Relaxed structures: In0.6875Ga0.3125As/In0.5Al0.3125Ga0.1875As0.3125P0.6875 on InP(001)

Each layer is strained to the substrate's lattice, and an alloy is one quasirandom cell.

A superlattice of the two layers (Al9As30Ga11In28P18), relaxed in r2SCAN:
96
Lattice="8.3226 0 0 0 8.3226 0 0 0 34.7392" pbc="T T T"
In 0.024 4.178 0.616
Ga 4.127 8.309 0.65
In 4.138 4.181 0.651
In 0.034 8.311 0.696
As 6.122 0.012 2.111
As 6.25 4.147 2.162
As 2.072 4.178 2.223
As 2.203 8.306 2.19
In 6.199 2.079 3.749
In 6.201 6.244 3.698
In 2.122 2.084 3.77
In 2.123 6.24 3.798
As 8.316 2.071 5.29
As 8.287 6.253 5.259
As 4.168 2.186 5.415
As 4.202 6.14 5.382
In 4.186 8.309 6.85
Ga 4.186 4.183 6.875
In 8.293 4.18 6.855
In 8.29 8.306 6.85
As 2.181 4.258 8.311
As 6.137 4.16 8.404
As 2.078 8.227 8.368
As 6.237 0.003 8.463
In 2.111 2.086 9.799
Ga 6.2 2.081 9.806
Ga 2.118 6.242 9.788
Ga 6.21 6.242 9.799
As 0.002 6.216 11.111
As 8.217 2.105 11.195
As 4.165 6.33 11.224
As 4.256 1.986 11.307
In 4.183 4.178 12.739
Ga 4.193 8.302 12.74
In 8.296 8.301 12.712
In 8.296 4.182 12.764
As 2.175 0.007 14.165
As 6.152 8.298 14.247
As 2.094 4.147 14.282
As 6.224 4.176 14.344
In 2.123 2.046 15.83
In 2.121 6.27 15.788
In 6.198 2.059 15.862
In 6.198 6.256 15.896
As 0.013 2.131 17.383
As 0.039 6.185 17.36
As 4.147 2.046 17.508
As 4.115 6.264 17.483
Ga 0.073 4.171 18.765
Al 4.098 4.168 18.789
In 0.025 8.305 18.894
Al 4.138 8.3 18.885
P 2.085 4.151 20.129
As 6.247 4.251 20.055
P 6.125 8.229 20.21
P 2.199 0.001 20.286
Al 2.112 2.117 21.493
Ga 2.118 6.194 21.472
Al 6.211 6.241 21.512
In 6.203 2.086 21.554
P 0.016 6.234 22.684
P 0.13 2.083 22.804
P 4.15 6.123 22.816
P 4.02 2.197 22.924
In 0.041 4.198 24.232
Al 4.121 4.188 24.249
In 0.093 8.279 24.21
In 4.084 8.292 24.231
P 6.136 4.157 25.543
As 6.259 0.018 25.682
P 2.189 4.265 25.667
P 2.077 8.22 25.797
In 2.083 2.121 27.118
Ga 2.116 6.203 27.072
In 6.201 6.159 27.117
In 6.244 2.181 27.16
As 0.119 6.114 28.496
P 0.019 2.215 28.618
As 4.035 6.231 28.616
As 4.146 2.085 28.737
In 0.038 0.005 29.929
Ga 0.104 4.157 29.995
Al 4.08 4.192 30.016
Al 4.125 8.284 30.016
As 6.242 4.279 31.257
P 6.159 8.209 31.263
P 2.164 0.006 31.382
P 2.102 4.158 31.393
In 6.207 2.036 32.651
Al 2.11 2.059 32.668
Ga 2.101 6.265 32.655
Al 6.225 6.302 32.673
P 0.103 2.057 33.944
P 0.006 6.274 33.884
P 4.156 6.341 33.974
P 4.054 1.984 34.053
